Relaxed surfaces of MnAl7Nb8O31F (Pm)

Miller indices refer to the conventional cell with roughly a = 12.2 Å, b = 7.6 Å, c = 6.5 Å, beta = 107.4°. A slab's termination, or an adsorbate's site, needn't be the most stable one. Unless it was free, the lattice is the bulk crystal's, which may come from another functional.

A (001) slab (14 Al, 2 F, 2 Mn, 16 Nb and 62 O atoms, net moment 9.3 μB), relaxed in r2SCAN with the first 40 atoms held:
96
Lattice="7.5785 0 0 0 12.2266 0 0 0 25.5693" pbc="T T F"
Nb 1.899 4.324 11.301
Nb 5.679 4.324 11.301
Nb 3.789 10.434 11.29
O 0 3.816 11.53
O 3.789 3.78 11.477
O 1.871 9.957 11.518
O 5.707 9.957 11.518
Nb 0 10.456 11.641
Al 3.789 1.84 11.668
Al 0 1.894 11.712
Al 1.885 7.946 11.651
Al 5.694 7.946 11.651
O 0 8.353 11.771
O 3.789 8.361 11.838
O 1.893 2.21 11.909
O 5.685 2.21 11.909
O 1.883 6.098 11.88
O 5.695 6.098 11.88
O 3.789 12.212 11.914
O 0 0.071 11.971
O 3.789 1.956 13.641
O 1.948 4.16 13.607
O 5.631 4.16 13.607
O 1.984 8.006 13.598
O 5.595 8.006 13.598
O 3.789 10.277 13.632
O 0 2.011 13.688
O 0 10.442 13.654
Al 3.789 8.398 13.841
Al 1.936 2.347 13.873
Al 5.643 2.347 13.873
O 3.789 6.411 14.013
Mn 0 8.429 13.986
O 1.908 0.397 14.058
O 5.67 0.397 14.058
O 0 6.31 14.07
Nb 1.905 5.932 14.233
Nb 5.673 5.932 14.233
Nb 3.789 12.057 14.237
Nb 0 -0.001 14.311
O 0 0.213 7.346
O 3.789 0.144 7.374
O 1.786 6.124 7.377
O 5.793 6.124 7.377
O 2.116 9.916 7.436
O 5.462 9.916 7.436
O 0 3.906 7.492
O 3.789 3.94 7.503
Mn 0 10.467 7.522
O 0 8.439 7.598
O 1.906 2.398 7.673
O 5.672 2.398 7.673
Al 1.879 4.354 7.726
Al 5.699 4.354 7.726
O 3.789 8.007 7.69
Al 3.789 10.587 7.712
Nb 3.789 1.884 8.039
Nb 1.904 7.872 8.012
Nb 5.674 7.872 8.012
Nb 0 1.892 8.066
O 1.883 4.449 9.533
O 5.695 4.449 9.533
O 3.789 10.606 9.528
F 0 10.696 9.702
O 3.789 1.703 9.831
O 1.882 7.824 9.82
O 5.697 7.824 9.82
O 0 1.725 9.869
O 3.789 8.553 15.747
O 1.894 2.478 15.753
O 5.684 2.478 15.753
O 1.885 5.885 16.04
O 5.693 5.885 16.04
F 0 8.744 16.039
O 3.789 11.95 16.025
O 0 11.948 16.091
Nb 1.898 2.369 17.541
Nb 5.681 2.369 17.541
Nb 3.789 8.477 17.537
Al 1.926 5.94 17.821
Al 5.652 5.94 17.821
Al 3.789 12.069 17.813
O 0 1.842 17.941
O 3.789 1.838 17.907
Nb 0 8.491 17.927
Al 0 12.105 17.879
O 1.907 7.955 17.994
O 5.671 7.955 17.994
O 1.899 0.288 18.094
O 5.68 0.288 18.094
O 3.789 6.381 18.078
O 1.9 4.124 18.168
O 5.678 4.124 18.168
O 0 6.415 18.203
O 3.789 10.238 18.151
O 0 10.276 18.405

A (001) slab (14 Al, 2 F, 2 Mn, 16 Nb and 62 O atoms, net moment 10 μB), relaxed in r2SCAN with the first 48 atoms held:
96
Lattice="7.5785 0 0 0 12.2266 0 0 0 27.576" pbc="T T F"
O 3.789 1.956 11.532
O 1.948 4.16 11.498
O 5.631 4.16 11.498
O 1.984 8.006 11.489
O 5.595 8.006 11.489
O 3.789 10.277 11.522
O 0 10.442 11.544
O 0 2.011 11.578
Al 3.789 8.398 11.732
Al 1.936 2.347 11.764
Al 5.643 2.347 11.764
O 1.908 0.397 11.948
O 5.67 0.397 11.948
O 3.789 6.411 11.903
Mn 0 8.429 11.877
O 0 6.31 11.961
Nb 1.905 5.932 12.124
Nb 5.673 5.932 12.124
Nb 3.789 12.057 12.128
Nb 0 -0.001 12.201
O 1.896 2.489 13.605
O 5.683 2.489 13.605
O 3.789 8.574 13.598
F 0 8.916 13.837
O 1.928 5.865 13.92
O 5.65 5.865 13.92
O 3.789 11.936 13.921
O 0 12.021 13.978
Nb 1.899 2.376 15.4
Nb 5.679 2.376 15.4
Nb 3.789 8.486 15.389
O 3.789 1.833 15.575
O 0 1.868 15.629
O 1.871 8.009 15.617
O 5.707 8.009 15.617
Al 1.885 5.998 15.75
Al 5.694 5.998 15.75
Nb 0 8.508 15.739
Al 3.789 12.118 15.766
Al 0 12.173 15.811
O 0 6.405 15.87
O 3.789 6.413 15.937
O 1.893 0.262 16.008
O 5.685 0.262 16.008
O 1.883 4.15 15.978
O 5.695 4.15 15.978
O 3.789 10.265 16.012
O 0 10.349 16.07
O 1.884 4.476 7.301
O 5.695 4.476 7.301
O 3.789 10.56 7.369
F 0 10.678 7.48
Nb 1.899 4.333 8.989
Nb 5.68 4.333 8.989
O 3.789 3.621 9.15
Nb 3.789 10.455 9.062
O 0 3.663 9.195
O 1.852 9.841 9.297
O 5.727 9.841 9.297
Nb 0 10.461 9.322
O 1.887 6.163 9.598
O 5.691 6.163 9.598
O 0 8.31 9.569
O 3.789 8.318 9.643
O 0 0.089 9.671
O 3.789 0.058 9.667
Al 0 1.924 9.743
Al 3.789 1.876 9.709
Al 1.878 7.962 9.681
Al 5.7 7.962 9.681
O 1.886 2.157 9.767
O 5.693 2.157 9.767
O 3.789 0.047 17.746
O 1.979 6.116 17.719
O 5.6 6.116 17.719
O 0 0.108 17.821
Al 1.928 0.375 17.83
Al 5.651 0.375 17.83
O 1.95 2.156 17.808
O 5.628 2.156 17.808
Al 3.789 6.416 17.785
O 3.789 8.281 17.807
O 0 8.483 17.767
Mn 0 6.494 18.148
O 0 4.443 18.273
O 3.789 4.621 18.308
O 1.907 10.856 18.402
O 5.671 10.856 18.402
Nb 1.899 3.966 18.512
Nb 5.679 3.966 18.512
Nb 3.789 10.093 18.507
Nb 0 10.258 18.583
O 1.905 3.8 20.2
O 5.674 3.8 20.2
O 3.789 9.832 20.178
O 0 9.951 20.25

A (120) slab (21 Al, 3 F, 3 Mn, 24 Nb and 93 O atoms, net moment 15 μB), relaxed in r2SCAN with the first 48 atoms held:
144
Lattice="6.5065 0 0 0.8143 24.5316 0 0 0 24.6509" pbc="T T F"
O 5.887 5.211 11.018
O 1.224 11.236 11.039
O 3.126 17.552 10.994
O 4.884 23.511 11.065
O 3.228 4.06 11.392
O 5.138 10.208 11.389
O 6.827 16.353 11.383
O 2.292 22.473 11.386
Al 5.128 3.456 11.588
Al 0.464 9.511 11.571
Mn 2.411 15.652 11.611
Al 4.124 21.802 11.648
O 0.35 2.765 11.813
O 2.178 8.871 11.82
O 5.838 21.137 11.823
Nb 3.925 8.46 11.95
F 4.136 14.653 11.935
Nb 2.085 2.336 11.952
Nb 6.073 14.481 11.991
Nb 1.079 20.729 11.959
O 4.366 1.811 12.122
O 6.174 7.938 12.069
O 1.491 13.921 12.173
O 3.328 20.236 12.17
O 2.147 0.544 12.534
O 3.945 6.691 12.542
O 1.099 18.95 12.52
O 5.837 12.716 12.564
Nb 4.411 0.023 12.703
Nb 6.241 6.165 12.689
Nb 3.395 18.437 12.71
O 1.468 5.707 12.814
Nb 1.584 12.115 12.76
O 6.972 24.154 12.833
O 3.341 11.795 12.864
O 5.129 17.993 12.878
Al 6.835 17.338 13.045
Al 3.174 5.079 13.064
Al 5.044 11.135 13.078
Al 2.172 23.463 13.058
O 5.014 4.44 13.167
O 0.388 10.467 13.295
O 2.168 16.76 13.337
O 4.02 22.796 13.275
O 4.295 9.443 13.628
O 6.105 15.547 13.613
O 1.409 21.756 13.612
O 2.445 3.296 13.657
F 0.783 1.239 7.409
O 3.02 16.143 7.423
O 6.18 3.978 7.481
O 1.257 10.033 7.514
O 0.516 14.74 7.486
O 4.892 22.192 7.53
O 5.228 8.972 7.824
Mn 5.303 2.306 7.914
O 3.208 2.86 7.934
O 2.346 21.189 7.852
O 2.346 7.728 7.958
O 4.125 13.848 7.959
Al 2.339 14.527 8.046
O 5.943 19.916 8.007
Al 0.592 8.449 8.128
O 4.341 0.52 8.247
O 3.354 18.996 8.208
Al 4.187 20.633 8.156
O 6.301 6.812 8.284
Nb 2.446 1.181 8.395
Nb 4.104 7.465 8.359
Nb 5.875 13.53 8.363
Nb 1.201 19.685 8.388
O 1.679 12.872 8.495
O 4.135 5.589 8.768
O 5.915 11.672 8.86
Nb 3.373 17.172 8.892
O 1.188 17.834 8.895
O 3.059 23.845 8.897
Nb 6.341 4.99 8.981
Nb 1.629 11.052 9.003
Nb 5.223 23.22 9.006
O 5.161 16.79 9.125
O 7.011 22.926 9.238
O 1.599 4.66 9.33
O 3.389 10.64 9.257
Al 3.306 4.115 9.421
Al 5.101 10.13 9.439
Al 2.21 22.343 9.472
O 2.061 15.527 9.563
Al 6.843 16.349 9.572
O 5.019 3.32 9.736
O 0.369 9.315 9.728
O 4.039 21.528 9.763
O 2.173 1.848 10.045
O 4.239 8.2 10.042
O 6.072 14.447 10.015
O 1.382 20.499 10.04
O 4.122 0.228 14.638
O 1.243 12.549 14.633
O 3.118 18.73 14.639
O 6.037 6.435 14.656
O 3.163 5.303 14.927
O 5.143 11.427 14.922
O 6.879 17.545 14.924
O 2.278 23.67 14.925
Al 2.213 16.767 15.236
Al 4.058 22.824 15.188
Mn 5.176 4.495 15.272
Al 0.385 10.627 15.277
O 2.099 10.122 15.414
O 3.931 16.201 15.421
O 5.768 22.285 15.41
F 0.398 3.469 15.493
Nb 2.349 3.425 15.707
Nb 3.862 9.713 15.658
Nb 5.695 15.825 15.701
Nb 1.033 21.91 15.66
O 1.379 15.216 15.793
O 3.215 21.312 15.782
O 4.239 2.789 15.94
O 6.064 9.112 15.874
O 3.789 7.899 16.207
Nb 4.267 0.89 16.341
Nb 6.07 7.242 16.314
Nb 1.395 13.35 16.28
Nb 3.229 19.46 16.295
O 2.119 1.612 16.446
O 5.705 13.999 16.369
O 1.03 20.101 16.358
Al 3.035 6.241 16.495
Al 4.907 12.337 16.51
Al 6.72 18.454 16.506
Al 2.083 24.515 16.533
O 6.037 0.695 16.743
O 3.155 13.082 16.667
O 4.985 19.187 16.718
O 1.305 6.909 16.783
O 6.77 11.841 16.843
O 2.074 17.925 16.798
O 3.946 23.934 16.843
O 4.878 5.91 17.019
O 2.422 4.566 17.11
O 4.219 10.768 17.129
O 1.397 22.936 17.135
O 6.049 16.869 17.157

A (010) slab (14 Al, 2 F, 2 Mn, 16 Nb and 62 O atoms, net moment 10 μB), relaxed in r2SCAN with the first 48 atoms held:
96
Lattice="6.5065 0 0 -2.8461 11.6658 0 0 0 28.0658" pbc="T T F"
O 5.014 2.851 11.114
O -0.332 6.517 11.15
O 2.445 1.611 11.226
Al 3.174 3.49 11.212
O 1.468 4.165 11.169
Nb -0.266 4.639 11.192
O 3.945 5.185 11.214
Nb 3.925 7.051 11.198
O 2.178 7.481 11.202
Al 0.464 8.167 11.162
O -1.369 8.886 11.204
O 1.224 9.972 11.189
O 4.337 0.509 13.097
Nb 2.413 1.098 13.097
F 0.476 1.279 13.097
Mn 5.257 2.33 13.097
O 3.167 3.066 13.097
O -0.534 4.327 13.097
O 4.295 7.467 13.097
O 0.388 8.544 13.097
Al -1.463 9.246 13.097
O 3.341 9.94 13.097
Nb 1.584 10.276 13.097
O -0.669 10.909 13.097
O 2.445 1.611 14.969
Al 3.174 3.49 14.982
O 1.468 4.165 15.025
Nb -0.266 4.639 15.003
O 3.945 5.185 14.98
O -0.332 6.517 15.045
Nb 3.925 7.051 14.997
O 2.178 7.481 14.993
Al 0.464 8.167 15.033
O -1.369 8.886 14.99
O 1.224 9.972 15.005
O 5.014 2.851 15.081
O 4.366 0.674 16.887
Nb 2.085 1.225 16.887
O 0.35 1.676 16.887
Al 5.128 2.403 16.887
O 3.228 3.038 16.887
O -0.619 4.248 16.887
O 4.255 7.517 16.887
O 0.36 8.61 16.887
Al -1.489 9.312 16.887
O 3.312 10.038 16.887
Nb 1.565 10.459 16.887
O -0.699 11.007 16.887
O -0.376 6.529 7.045
O 1.417 4.187 7.148
O 3.991 5.188 7.131
O 2.219 7.5 7.169
Nb -0.348 4.59 7.437
O -1.389 8.725 7.431
O 2.484 1.821 7.46
O 5.01 2.985 7.514
Nb 3.987 7.132 7.45
Al 0.475 8.159 7.537
O 1.15 9.856 7.455
Al 3.134 3.539 7.584
O 4.335 0.654 9.248
Nb 2.101 1.258 9.17
O -0.456 4.621 9.227
Nb 1.522 10.404 9.175
O -0.715 11.007 9.24
O 0.346 1.787 9.291
Al 5.108 2.257 9.309
O 4.166 7.261 9.268
O 0.301 8.508 9.334
Al -1.493 9.393 9.328
O 3.284 9.903 9.278
O 3.268 3.151 9.367
Al 3.164 3.621 18.568
O 4.883 2.811 18.742
Al 0.455 8.081 18.717
O -1.346 8.988 18.734
O 1.477 4.084 18.833
O -0.355 6.495 18.778
O 2.18 7.571 18.782
O 1.28 10.128 18.786
O 2.406 1.583 18.874
Nb -0.302 4.59 18.933
O 3.938 5.183 18.853
Nb 3.942 7.081 18.886
O 4.324 7.568 20.618
O 0.352 8.611 20.619
Al -1.5 9.24 20.551
Nb 1.497 10.166 20.624
Nb 2.37 1.083 20.683
O -0.575 4.161 20.68
O 4.303 0.416 20.839
Mn 5.143 2.378 20.842
O 3.271 9.884 20.932
O -0.638 10.801 21.075
F 0.498 1.343 21.201
O 3.09 2.512 21.457
